Relaxed structures from a DFT study of these cases:
- MoCl5 adsorbed on a full inhibitor layer of p-toluidine (bound by toluidine → C7H8N* + ½ H2; 2.0 per nm²) on bare Mo(110)
- the reaction MoCl5 → MoCl4* + Cl* at a full inhibitor layer of p-toluidine (bound by toluidine → C7H8N* + ½ H2; 2.0 per nm²) on bare Mo(110)
- MoCl5 adsorbed on a full inhibitor layer of p-toluidine (bound by toluidine → C7H8N* + ½ H2; 2.0 per nm²), less one molecule per cell, on bare Mo(110)
- the reaction MoCl5 → MoCl4* + Cl* at a full inhibitor layer of p-toluidine (bound by toluidine → C7H8N* + ½ H2; 2.0 per nm²), less one molecule per cell, on bare Mo(110)

They can include metastable forms and reference structures, such as a clean host or a free molecule. Learned potentials proposed many of the starting structures, and made any amorphous part.

A slab (C21Cl5H24Mo89N3, net moment 2.1 μB), relaxed in r2SCAN+rVV10 with the first 44 atoms held:
142
Lattice="12.9631 0 0 -6.1003 11.8623 0 0 0 27.5" pbc="T T F"
Mo 6.482 0 6
Mo 9.15 0.539 6
Mo 11.819 1.078 6
Mo 1.525 1.618 6
Mo 4.194 2.157 6
Mo 6.863 2.696 6
Mo 9.532 3.235 6
Mo -0.762 3.774 6
Mo 1.906 4.314 6
Mo 4.575 4.853 6
Mo 7.244 5.392 6
Mo -3.05 5.931 6
Mo -0.381 6.47 6
Mo 2.288 7.01 6
Mo 4.957 7.549 6
Mo 7.625 8.088 6
Mo -2.669 8.627 6
Mo 0 9.166 6
Mo 2.669 9.706 6
Mo 5.338 10.245 6
Mo -4.957 10.784 6
Mo -2.288 11.323 6
Mo 0 0 8.223
Mo 2.669 0.539 8.223
Mo 5.338 1.078 8.223
Mo 8.007 1.618 8.223
Mo 10.676 2.157 8.223
Mo 0.381 2.696 8.223
Mo 3.05 3.235 8.223
Mo 5.719 3.774 8.223
Mo 8.388 4.314 8.223
Mo -1.906 4.853 8.223
Mo 0.763 5.392 8.223
Mo 3.431 5.931 8.223
Mo 6.1 6.47 8.223
Mo 8.769 7.01 8.223
Mo -1.525 7.549 8.223
Mo 1.144 8.088 8.223
Mo 3.813 8.627 8.223
Mo 6.482 9.166 8.223
Mo -3.813 9.706 8.223
Mo -1.144 10.245 8.223
Mo 1.525 10.784 8.223
Mo 4.194 11.323 8.223
Mo 11.829 1.082 10.434
Mo 9.546 3.224 10.437
Mo -0.767 3.761 10.442
Mo 2.3 7.02 10.445
Mo 2.636 9.699 10.419
Mo -2.27 11.319 10.436
Mo 6.465 0.023 10.458
Mo 9.126 0.531 10.463
Mo 1.517 1.618 10.461
Mo 4.198 2.162 10.474
Mo 6.869 2.701 10.479
Mo 1.896 4.317 10.468
Mo 4.581 4.866 10.457
Mo 7.242 5.399 10.46
Mo 9.909 5.933 10.453
Mo -0.376 6.471 10.472
Mo 4.948 7.529 10.465
Mo 7.606 8.069 10.461
Mo -2.676 8.61 10.459
Mo -0.006 9.182 10.452
Mo 5.336 10.232 10.462
Mo -4.94 10.775 10.47
Mo -1.146 10.245 12.545
Mo 4.208 11.293 12.544
Mo 2.757 0.518 12.642
Mo 5.298 1.106 12.642
Mo 10.648 2.113 12.563
Mo 3.029 3.313 12.638
Mo 5.748 3.794 12.602
Mo 8.426 4.276 12.649
Mo -1.827 4.787 12.648
Mo 0.748 5.392 12.56
Mo 8.765 7.014 12.615
Mo 3.773 8.667 12.647
Mo 6.468 9.148 12.62
Mo -3.822 9.743 12.556
Mo 8.076 1.607 12.658
Mo 0.408 2.626 12.698
Mo 3.353 5.954 12.67
Mo 6.06 6.482 12.682
Mo -1.608 7.594 12.724
Mo 1.094 8.041 12.671
Mo 1.489 10.81 12.714
Mo 6.789 11.805 12.712
C 9.173 2.775 14.553
H 7.611 4.945 14.638
H 8.408 7.445 14.615
C 3.246 10.172 14.581
C 2.167 2.099 14.75
C 9.643 4.164 14.681
C -2.447 6.852 14.723
C 2.688 7.803 14.699
C 6.53 10.526 14.679
C -4.159 11.522 14.707
C 7.579 0.028 14.81
H 10.013 2.091 14.797
Cl 5.84 2.544 14.751
C -1.485 5.774 14.818
C 1.265 8.084 14.835
C 3.698 8.814 14.818
C 0.883 9.49 14.769
C 1.865 10.518 14.839
C -5.594 11.691 14.844
C 2.797 0.809 14.852
C -0.069 1.141 14.882
C 0.756 2.322 14.913
N 2.976 3.252 14.876
C -1.939 4.438 14.874
C 8.659 5.21 14.857
N 3.073 6.428 14.899
C 9.09 6.611 14.936
H 7.059 9.587 14.916
H 3.933 10.978 14.866
N -1.887 8.126 15.004
H -0.109 9.761 15.119
H -3.783 10.567 15.082
H 6.599 0.231 15.218
H 8.339 0.703 15.176
H -0.511 6.004 15.233
H 5.592 10.569 15.215
H 11.879 1.221 15.25
H 8.367 2.56 15.252
H 3.899 3.081 15.284
H -1.304 3.663 15.266
H 2.486 3.999 15.347
Cl 6.087 6.663 15.294
H -2.599 8.786 15.303
H 3.753 0.73 15.354
H 2.343 5.948 15.416
H 3.961 6.355 15.405
H 4.614 8.611 15.357
H 0.721 7.434 15.519
H 0.471 3.146 15.564
H -1.167 8.079 15.723
Mo 8.169 6.192 16.805
Cl 8.237 8.506 17.279
Cl 7.042 4.324 17.643
Cl -2.784 5.779 17.904

A slab (C21Cl5H24Mo89N3, net moment 2.3 μB), relaxed in r2SCAN+rVV10 with the first 44 atoms held:
142
Lattice="12.9631 0 0 -6.1003 11.8623 0 0 0 27.5" pbc="T T F"
Mo 6.482 0 6
Mo 9.15 0.539 6
Mo 11.819 1.078 6
Mo 1.525 1.618 6
Mo 4.194 2.157 6
Mo 6.863 2.696 6
Mo 9.532 3.235 6
Mo -0.762 3.774 6
Mo 1.906 4.314 6
Mo 4.575 4.853 6
Mo 7.244 5.392 6
Mo -3.05 5.931 6
Mo -0.381 6.47 6
Mo 2.288 7.01 6
Mo 4.957 7.549 6
Mo 7.625 8.088 6
Mo -2.669 8.627 6
Mo 0 9.166 6
Mo 2.669 9.706 6
Mo 5.338 10.245 6
Mo -4.957 10.784 6
Mo -2.288 11.323 6
Mo 0 0 8.223
Mo 2.669 0.539 8.223
Mo 5.338 1.078 8.223
Mo 8.007 1.618 8.223
Mo 10.676 2.157 8.223
Mo 0.381 2.696 8.223
Mo 3.05 3.235 8.223
Mo 5.719 3.774 8.223
Mo 8.388 4.314 8.223
Mo -1.906 4.853 8.223
Mo 0.763 5.392 8.223
Mo 3.431 5.931 8.223
Mo 6.1 6.47 8.223
Mo 8.769 7.01 8.223
Mo -1.525 7.549 8.223
Mo 1.144 8.088 8.223
Mo 3.813 8.627 8.223
Mo 6.482 9.166 8.223
Mo -3.813 9.706 8.223
Mo -1.144 10.245 8.223
Mo 1.525 10.784 8.223
Mo 4.194 11.323 8.223
Mo 6.464 0.009 10.43
Mo 11.824 1.108 10.449
Mo -0.765 3.771 10.437
Mo 7.61 8.091 10.435
Mo 2.649 9.693 10.419
Mo -2.285 11.3 10.428
Mo 9.129 0.526 10.462
Mo 1.522 1.628 10.478
Mo 4.196 2.15 10.461
Mo 6.876 2.7 10.463
Mo 9.551 3.236 10.465
Mo 1.898 4.311 10.495
Mo 4.568 4.836 10.461
Mo 7.235 5.404 10.465
Mo -3.048 5.927 10.462
Mo -0.381 6.452 10.486
Mo 2.302 6.998 10.458
Mo 4.95 7.523 10.459
Mo -2.688 8.607 10.45
Mo -0.004 9.166 10.454
Mo 5.341 10.246 10.452
Mo -4.944 10.784 10.471
Mo -1.162 10.205 12.541
Mo 4.208 11.344 12.543
Mo 2.757 0.519 12.647
Mo 5.33 1.026 12.57
Mo 8.003 1.562 12.631
Mo 10.662 2.139 12.561
Mo 5.725 3.716 12.61
Mo 0.732 5.354 12.596
Mo 6.09 6.484 12.588
Mo 3.801 8.674 12.624
Mo 6.461 9.163 12.608
Mo -3.811 9.73 12.586
Mo 0.403 2.649 12.72
Mo 3.111 3.287 12.707
Mo 8.365 4.261 12.684
Mo -1.927 4.851 12.714
Mo 3.4 5.955 12.706
Mo 8.742 7.048 12.65
Mo -1.554 7.558 12.687
Mo 1.101 8.019 12.689
Mo 1.479 10.773 12.687
Mo 6.799 11.818 12.711
C 3.195 10.293 14.541
C 7.262 3.544 14.567
C 7.481 0.144 14.672
C 7.906 5.954 14.66
C 2.732 7.899 14.68
C 6.502 10.538 14.668
C -4.162 11.48 14.687
C 2.211 2.05 14.799
H 6.234 3.893 14.812
C 9.667 4.189 14.843
C 8.274 4.557 14.818
C -2.681 6.548 14.783
C 3.704 8.945 14.78
C 0.868 9.539 14.792
C 1.802 10.617 14.812
H 3.866 11.126 14.804
C -5.594 11.678 14.841
C 2.815 0.751 14.861
C -0.043 1.138 14.892
C 0.8 2.299 14.926
N 3.057 3.174 14.935
C -2.254 5.177 14.922
N 3.191 6.552 14.88
C 8.911 6.97 14.859
N -1.687 7.544 14.942
C 1.309 8.147 14.854
H 6.998 9.574 14.88
H 8.273 0.826 15.004
H 7.445 2.588 15.045
H 6.882 6.201 14.974
H -3.787 10.509 15.031
H 6.517 0.37 15.133
H -0.14 9.757 15.143
H 11.898 1.239 15.242
H 9.901 3.178 15.166
H 5.56 10.605 15.193
H 3.762 0.643 15.377
H 2.568 3.922 15.419
H 2.485 6.036 15.41
H 4.038 6.53 15.447
H -0.864 7.204 15.428
H 8.668 7.874 15.407
H -2.041 8.389 15.375
H 4.582 8.783 15.394
H 3.909 2.976 15.454
H 0.501 3.149 15.528
H -1.365 4.968 15.509
H 0.843 7.483 15.576
Cl 1.019 5.19 16.896
Cl 4.976 4.862 17.002
Cl 2.76 2.665 18.143
Cl 3.142 7.428 18.069
Mo 3.014 5.044 18.229
Cl 3.311 5.058 20.462

A slab (C21Cl5H24Mo89N3, net moment 2.3 μB), relaxed in r2SCAN+rVV10 with the first 44 atoms held:
142
Lattice="12.9631 0 0 -6.1003 11.8623 0 0 0 27.5" pbc="T T F"
Mo 6.482 0 6
Mo 9.15 0.539 6
Mo 11.819 1.078 6
Mo 1.525 1.618 6
Mo 4.194 2.157 6
Mo 6.863 2.696 6
Mo 9.532 3.235 6
Mo -0.762 3.774 6
Mo 1.906 4.314 6
Mo 4.575 4.853 6
Mo 7.244 5.392 6
Mo -3.05 5.931 6
Mo -0.381 6.47 6
Mo 2.288 7.01 6
Mo 4.957 7.549 6
Mo 7.625 8.088 6
Mo -2.669 8.627 6
Mo 0 9.166 6
Mo 2.669 9.706 6
Mo 5.338 10.245 6
Mo -4.957 10.784 6
Mo -2.288 11.323 6
Mo 0 0 8.223
Mo 2.669 0.539 8.223
Mo 5.338 1.078 8.223
Mo 8.007 1.618 8.223
Mo 10.676 2.157 8.223
Mo 0.381 2.696 8.223
Mo 3.05 3.235 8.223
Mo 5.719 3.774 8.223
Mo 8.388 4.314 8.223
Mo -1.906 4.853 8.223
Mo 0.763 5.392 8.223
Mo 3.431 5.931 8.223
Mo 6.1 6.47 8.223
Mo 8.769 7.01 8.223
Mo -1.525 7.549 8.223
Mo 1.144 8.088 8.223
Mo 3.813 8.627 8.223
Mo 6.482 9.166 8.223
Mo -3.813 9.706 8.223
Mo -1.144 10.245 8.223
Mo 1.525 10.784 8.223
Mo 4.194 11.323 8.223
Mo 6.466 0.009 10.433
Mo -0.766 3.769 10.436
Mo 7.608 8.092 10.435
Mo -2.688 8.608 10.447
Mo 2.649 9.691 10.423
Mo -2.286 11.3 10.427
Mo 9.128 0.523 10.468
Mo 11.824 1.105 10.453
Mo 1.521 1.63 10.477
Mo 4.197 2.151 10.461
Mo 6.877 2.697 10.463
Mo 9.553 3.231 10.462
Mo 1.898 4.311 10.492
Mo 4.568 4.837 10.463
Mo 7.234 5.405 10.462
Mo -3.046 5.926 10.455
Mo -0.379 6.453 10.481
Mo 2.304 6.999 10.459
Mo 4.949 7.523 10.463
Mo -0.003 9.167 10.452
Mo 5.339 10.245 10.459
Mo -4.946 10.785 10.471
Mo -1.166 10.207 12.536
Mo 2.755 0.519 12.643
Mo 5.334 1.024 12.57
Mo 8 1.561 12.646
Mo 10.662 2.14 12.563
Mo 5.732 3.713 12.607
Mo 0.735 5.354 12.587
Mo 6.095 6.48 12.593
Mo 8.743 7.051 12.64
Mo 3.795 8.665 12.636
Mo 6.457 9.167 12.611
Mo -3.82 9.733 12.586
Mo 4.204 11.341 12.554
Mo 0.409 2.657 12.724
Mo 3.115 3.278 12.706
Mo 8.377 4.264 12.664
Mo -1.922 4.855 12.709
Mo 3.397 5.949 12.713
Mo -1.565 7.562 12.679
Mo 1.096 8.012 12.685
Mo 1.477 10.767 12.694
Mo 6.799 11.83 12.717
C 7.296 3.521 14.534
C 7.901 5.934 14.612
C 3.17 10.273 14.552
C 7.457 0.12 14.689
C 2.72 7.869 14.698
C 6.455 10.577 14.675
C -4.193 11.466 14.665
C 2.255 2.029 14.79
H 6.26 3.865 14.768
C 9.686 4.202 14.839
C 8.291 4.547 14.79
C -2.705 6.573 14.77
C 8.879 6.969 14.841
C 3.683 8.927 14.795
C 0.847 9.508 14.792
C 1.776 10.592 14.822
H 3.834 11.108 14.817
C -5.617 11.701 14.844
C 2.815 0.709 14.852
C -0.029 1.18 14.897
C 0.849 2.322 14.93
N 3.15 3.112 14.922
C -2.253 5.209 14.916
H 6.874 6.166 14.925
N 3.189 6.527 14.907
N -1.734 7.593 14.931
C 1.292 8.113 14.854
H 6.933 9.603 14.887
H 8.244 0.8 15.033
H 7.471 2.579 15.044
H -3.843 10.479 14.997
H 6.491 0.35 15.144
H -0.164 9.724 15.135
H 9.929 3.199 15.18
H 5.515 10.661 15.2
H 11.918 1.307 15.253
H 4.035 2.811 15.332
H -2.121 8.439 15.33
H 3.763 0.572 15.361
H 4.069 6.543 15.432
H -0.917 7.29 15.448
H 8.606 7.849 15.413
H 4.579 8.769 15.383
H 0.577 3.177 15.543
H 2.794 3.842 15.548
H -1.371 5.018 15.52
H 2.554 5.991 15.499
H 0.806 7.438 15.557
Cl 5.599 6.759 17.082
Cl 5.337 2.413 17.169
Cl 2.938 4.775 17.557
Mo 5.391 4.607 18
Cl 7.727 4.478 18.126
Cl 4.978 4.669 20.199

A slab (C21H24Mo88N3), relaxed in r2SCAN+rVV10 with the first 44 atoms held:
136
Lattice="12.9631 0 0 -6.1003 11.8623 0 0 0 22.5" pbc="T T F"
Mo 6.482 0 6
Mo 9.15 0.539 6
Mo 11.819 1.078 6
Mo 1.525 1.618 6
Mo 4.194 2.157 6
Mo 6.863 2.696 6
Mo 9.532 3.235 6
Mo -0.762 3.774 6
Mo 1.906 4.314 6
Mo 4.575 4.853 6
Mo 7.244 5.392 6
Mo -3.05 5.931 6
Mo -0.381 6.47 6
Mo 2.288 7.01 6
Mo 4.957 7.549 6
Mo 7.625 8.088 6
Mo -2.669 8.627 6
Mo 0 9.166 6
Mo 2.669 9.706 6
Mo 5.338 10.245 6
Mo -4.957 10.784 6
Mo -2.288 11.323 6
Mo 0 0 8.223
Mo 2.669 0.539 8.223
Mo 5.338 1.078 8.223
Mo 8.007 1.618 8.223
Mo 10.676 2.157 8.223
Mo 0.381 2.696 8.223
Mo 3.05 3.235 8.223
Mo 5.719 3.774 8.223
Mo 8.388 4.314 8.223
Mo -1.906 4.853 8.223
Mo 0.763 5.392 8.223
Mo 3.431 5.931 8.223
Mo 6.1 6.47 8.223
Mo 8.769 7.01 8.223
Mo -1.525 7.549 8.223
Mo 1.144 8.088 8.223
Mo 3.813 8.627 8.223
Mo 6.482 9.166 8.223
Mo -3.813 9.706 8.223
Mo -1.144 10.245 8.223
Mo 1.525 10.784 8.223
Mo 4.194 11.323 8.223
Mo 6.467 0.006 10.43
Mo -0.767 3.769 10.436
Mo 7.611 8.093 10.434
Mo -2.689 8.606 10.448
Mo 2.649 9.689 10.428
Mo -2.285 11.3 10.429
Mo 9.127 0.523 10.465
Mo 11.823 1.107 10.451
Mo 1.52 1.626 10.482
Mo 4.196 2.148 10.463
Mo 6.877 2.702 10.462
Mo 9.55 3.237 10.467
Mo 1.896 4.307 10.488
Mo 4.57 4.84 10.46
Mo 7.239 5.405 10.468
Mo 9.914 5.921 10.463
Mo -0.382 6.451 10.48
Mo 2.306 6.999 10.459
Mo 4.952 7.528 10.464
Mo 0.001 9.165 10.454
Mo 5.34 10.244 10.457
Mo -4.945 10.789 10.477
Mo -1.159 10.209 12.535
Mo 4.211 11.341 12.548
Mo 5.34 1.025 12.566
Mo 8.012 1.56 12.625
Mo 10.662 2.14 12.559
Mo 5.735 3.714 12.606
Mo 0.729 5.355 12.578
Mo 6.087 6.484 12.587
Mo 6.463 9.169 12.609
Mo -3.815 9.735 12.586
Mo 2.766 0.513 12.669
Mo 0.401 2.662 12.731
Mo 3.111 3.274 12.679
Mo 8.366 4.26 12.703
Mo -1.923 4.851 12.718
Mo 3.399 5.939 12.69
Mo 8.731 7.058 12.653
Mo -1.565 7.563 12.662
Mo 1.107 8.004 12.695
Mo 3.802 8.664 12.652
Mo 1.476 10.767 12.699
Mo 6.792 11.831 12.725
C 7.257 3.571 14.6
C 7.893 5.984 14.648
C 3.187 10.283 14.552
C 7.478 0.145 14.674
C -2.701 6.599 14.749
C 2.712 7.887 14.671
C 6.495 10.563 14.679
C -4.151 11.467 14.695
C 2.265 2.035 14.773
H 6.224 3.93 14.815
C 8.269 4.589 14.838
C 3.694 8.933 14.806
C 0.853 9.538 14.791
C 1.793 10.615 14.828
H 3.861 11.117 14.801
C 2.846 0.724 14.878
C -0.01 1.165 14.898
C 0.855 2.322 14.93
N 3.145 3.144 14.928
C 9.664 4.232 14.863
C -2.258 5.229 14.915
H 6.861 6.232 14.939
N 3.159 6.526 14.923
C 8.888 7.012 14.854
N -1.718 7.609 14.902
C 1.283 8.136 14.861
H 6.98 9.59 14.879
C -5.582 11.693 14.852
H 8.269 0.833 14.996
H -3.794 10.49 15.04
H 6.508 0.377 15.121
H 7.435 2.613 15.076
H -0.16 9.762 15.127
H 11.932 1.284 15.244
H 9.908 3.224 15.188
H 5.552 10.64 15.203
H 4.052 2.892 15.302
H -2.085 8.469 15.289
H 3.796 0.598 15.388
H 2.729 3.908 15.443
H 4.039 6.523 15.432
H -0.884 7.303 15.388
H 8.644 7.913 15.408
H 4.57 8.781 15.429
H -1.379 5.042 15.528
H 2.458 6.022 15.458
H 0.576 3.158 15.569
H 0.813 7.491 15.61

A slab (C21Cl5H24Mo89N3, net moment 2.2 μB), relaxed in r2SCAN+rVV10 with the first 44 atoms held:
142
Lattice="12.9631 0 0 -6.1003 11.8623 0 0 0 27.5" pbc="T T F"
Mo 6.482 0 6
Mo 9.15 0.539 6
Mo 11.819 1.078 6
Mo 1.525 1.618 6
Mo 4.194 2.157 6
Mo 6.863 2.696 6
Mo 9.532 3.235 6
Mo -0.762 3.774 6
Mo 1.906 4.314 6
Mo 4.575 4.853 6
Mo 7.244 5.392 6
Mo -3.05 5.931 6
Mo -0.381 6.47 6
Mo 2.288 7.01 6
Mo 4.957 7.549 6
Mo 7.625 8.088 6
Mo -2.669 8.627 6
Mo 0 9.166 6
Mo 2.669 9.706 6
Mo 5.338 10.245 6
Mo -4.957 10.784 6
Mo -2.288 11.323 6
Mo 0 0 8.223
Mo 2.669 0.539 8.223
Mo 5.338 1.078 8.223
Mo 8.007 1.618 8.223
Mo 10.676 2.157 8.223
Mo 0.381 2.696 8.223
Mo 3.05 3.235 8.223
Mo 5.719 3.774 8.223
Mo 8.388 4.314 8.223
Mo -1.906 4.853 8.223
Mo 0.763 5.392 8.223
Mo 3.431 5.931 8.223
Mo 6.1 6.47 8.223
Mo 8.769 7.01 8.223
Mo -1.525 7.549 8.223
Mo 1.144 8.088 8.223
Mo 3.813 8.627 8.223
Mo 6.482 9.166 8.223
Mo -3.813 9.706 8.223
Mo -1.144 10.245 8.223
Mo 1.525 10.784 8.223
Mo 4.194 11.323 8.223
Mo 6.459 0.018 10.431
Mo 11.838 1.084 10.438
Mo 9.559 3.231 10.442
Mo 2.299 7.005 10.438
Mo -0.003 9.176 10.44
Mo 2.647 9.697 10.411
Mo -2.286 11.316 10.435
Mo 9.131 0.534 10.456
Mo 1.527 1.621 10.472
Mo 4.207 2.167 10.479
Mo 6.88 2.705 10.471
Mo -0.768 3.764 10.454
Mo 1.902 4.315 10.475
Mo 4.577 4.84 10.452
Mo 7.238 5.391 10.458
Mo 9.903 5.932 10.469
Mo -0.385 6.461 10.469
Mo 4.951 7.537 10.477
Mo 7.597 8.085 10.457
Mo -2.688 8.612 10.458
Mo 5.343 10.249 10.47
Mo -4.952 10.773 10.491
Mo -1.169 10.215 12.525
Mo 5.367 1.072 12.591
Mo 8.019 1.614 12.611
Mo 10.655 2.123 12.565
Mo 0.762 5.393 12.57
Mo 6.029 6.45 12.563
Mo 3.739 8.706 12.604
Mo -3.835 9.724 12.573
Mo 4.188 11.336 12.555
Mo 2.762 0.511 12.658
Mo 0.415 2.653 12.692
Mo 3.085 3.308 12.664
Mo 5.736 3.768 12.705
Mo 8.426 4.255 12.661
Mo -1.809 4.788 12.72
Mo 3.339 5.971 12.695
Mo 8.806 7.006 12.651
Mo -1.582 7.599 12.665
Mo 1.098 8.044 12.665
Mo 6.492 9.123 12.727
Mo 1.484 10.809 12.672
Mo 6.798 11.807 12.717
C 9.056 2.779 14.438
H 7.602 5.152 14.385
C 7.206 0.172 14.63
C 3.034 10.422 14.596
H 9.895 2.082 14.675
C 9.549 4.162 14.664
C 2.661 7.987 14.679
C 0.744 9.562 14.698
C 6.492 10.663 14.749
C 2.185 2.176 14.765
C -2.371 6.708 14.811
Cl 6.239 7.387 14.81
C 1.221 8.178 14.819
C 3.579 9.084 14.786
C 1.625 10.681 14.807
C -4.181 11.607 14.762
C 2.797 0.876 14.872
C -0.071 1.269 14.861
C 0.776 2.43 14.902
N 3.022 3.299 14.893
C -2.013 4.31 14.934
C 8.596 5.263 14.927
C -1.465 5.605 14.937
N 3.168 6.649 14.925
C 9.157 6.632 14.855
N -1.779 7.976 14.935
H 3.687 11.258 14.884
C -5.613 11.812 14.864
H 6.178 0.298 14.988
H 6.998 9.741 15.043
H -0.285 9.772 14.99
H 7.852 0.904 15.097
H 8.262 2.521 15.131
H -3.822 10.648 15.139
H 11.874 1.363 15.221
H -2.452 8.7 15.156
H 5.527 10.751 15.232
Cl 5.957 3.625 15.299
H 2.542 4.098 15.282
H -0.469 5.787 15.328
H 4.098 6.687 15.349
H 3.751 0.796 15.382
H 3.922 3.152 15.352
H -1.473 3.479 15.358
H 4.483 8.953 15.364
H 0.487 3.278 15.518
H 8.682 7.392 15.467
H 0.734 7.504 15.525
H 2.548 6.155 15.561
H -0.993 7.997 15.576
Mo 7.747 4.746 16.858
Cl 8.114 2.648 17.708
Cl 5.987 5.83 17.856
Cl 9.497 5.761 17.989

A slab (C14Cl5H16Mo89N2, net moment 1.4 μB), relaxed in r2SCAN+rVV10 with the first 44 atoms held:
126
Lattice="12.9631 0 0 -6.1003 11.8623 0 0 0 25" pbc="T T F"
Mo 6.482 0 6
Mo 9.15 0.539 6
Mo 11.819 1.078 6
Mo 1.525 1.618 6
Mo 4.194 2.157 6
Mo 6.863 2.696 6
Mo 9.532 3.235 6
Mo -0.762 3.774 6
Mo 1.906 4.314 6
Mo 4.575 4.853 6
Mo 7.244 5.392 6
Mo -3.05 5.931 6
Mo -0.381 6.47 6
Mo 2.288 7.01 6
Mo 4.957 7.549 6
Mo 7.625 8.088 6
Mo -2.669 8.627 6
Mo 0 9.166 6
Mo 2.669 9.706 6
Mo 5.338 10.245 6
Mo -4.957 10.784 6
Mo -2.288 11.323 6
Mo 0 0 8.223
Mo 2.669 0.539 8.223
Mo 5.338 1.078 8.223
Mo 8.007 1.618 8.223
Mo 10.676 2.157 8.223
Mo 0.381 2.696 8.223
Mo 3.05 3.235 8.223
Mo 5.719 3.774 8.223
Mo 8.388 4.314 8.223
Mo -1.906 4.853 8.223
Mo 0.763 5.392 8.223
Mo 3.431 5.931 8.223
Mo 6.1 6.47 8.223
Mo 8.769 7.01 8.223
Mo -1.525 7.549 8.223
Mo 1.144 8.088 8.223
Mo 3.813 8.627 8.223
Mo 6.482 9.166 8.223
Mo -3.813 9.706 8.223
Mo -1.144 10.245 8.223
Mo 1.525 10.784 8.223
Mo 4.194 11.323 8.223
Mo 6.466 0.003 10.438
Mo -0.774 3.765 10.443
Mo 2.307 6.995 10.448
Mo 7.607 8.093 10.44
Mo -2.69 8.621 10.448
Mo -0.015 9.148 10.437
Mo -2.285 11.331 10.424
Mo 9.129 0.516 10.472
Mo 11.806 1.088 10.468
Mo 1.533 1.639 10.459
Mo 4.193 2.16 10.457
Mo 6.868 2.695 10.469
Mo 9.542 3.223 10.469
Mo 1.89 4.306 10.466
Mo 4.568 4.847 10.458
Mo 7.241 5.407 10.454
Mo -3.05 5.93 10.451
Mo -0.386 6.445 10.463
Mo 4.968 7.541 10.458
Mo 2.678 9.678 10.455
Mo 5.336 10.242 10.483
Mo -4.939 10.788 10.45
Mo -1.182 10.205 12.541
Mo 10.656 2.127 12.583
Mo 5.747 3.732 12.596
Mo 0.771 5.405 12.594
Mo 3.428 5.947 12.572
Mo 6.09 6.48 12.602
Mo 8.728 7.066 12.649
Mo 1.099 8.013 12.579
Mo 6.425 9.187 12.591
Mo -3.825 9.74 12.574
Mo 1.533 10.779 12.597
Mo 12.946 0.018 12.652
Mo 2.736 0.557 12.651
Mo 5.358 1.016 12.667
Mo 8.001 1.578 12.663
Mo 0.408 2.703 12.676
Mo 3.125 3.271 12.692
Mo 8.394 4.292 12.658
Mo -1.911 4.87 12.689
Mo -1.576 7.541 12.653
Mo 3.768 8.589 12.724
Mo 4.157 11.299 12.676
C 7.383 3.537 14.546
Cl 0.407 9.579 14.484
C 6.086 10.849 14.517
C 7.948 5.98 14.688
C -4.472 11.543 14.661
C 0.223 0.007 14.783
C -0.179 1.394 14.788
C 2.17 2.069 14.801
H 6.339 3.789 14.825
C 9.744 4.24 14.816
C 8.348 4.59 14.795
C -2.646 6.609 14.792
H 6.371 9.82 14.82
C 2.618 0.708 14.864
C 0.786 2.452 14.895
C -2.201 5.243 14.905
C 8.94 7.007 14.875
N -1.656 7.606 14.921
H 5.104 11.093 14.93
H 7.668 2.581 14.984
N 3.143 3.091 14.954
H 6.922 6.212 15
H -4.191 10.523 14.954
Cl 6.026 0.83 15.117
H 11.769 1.588 15.121
H 9.975 3.234 15.149
Cl 3.535 9.198 15.146
Mo 2.126 11.318 15.054
H 4.02 2.755 15.34
H -1.986 8.48 15.313
H 3.551 0.474 15.358
H 2.808 3.915 15.438
H -0.807 7.296 15.38
H 8.681 7.932 15.376
H 0.532 3.346 15.454
H -1.3 5.039 15.475
Cl 9.63 1.045 16.123
Cl 1.418 10.624 17.254
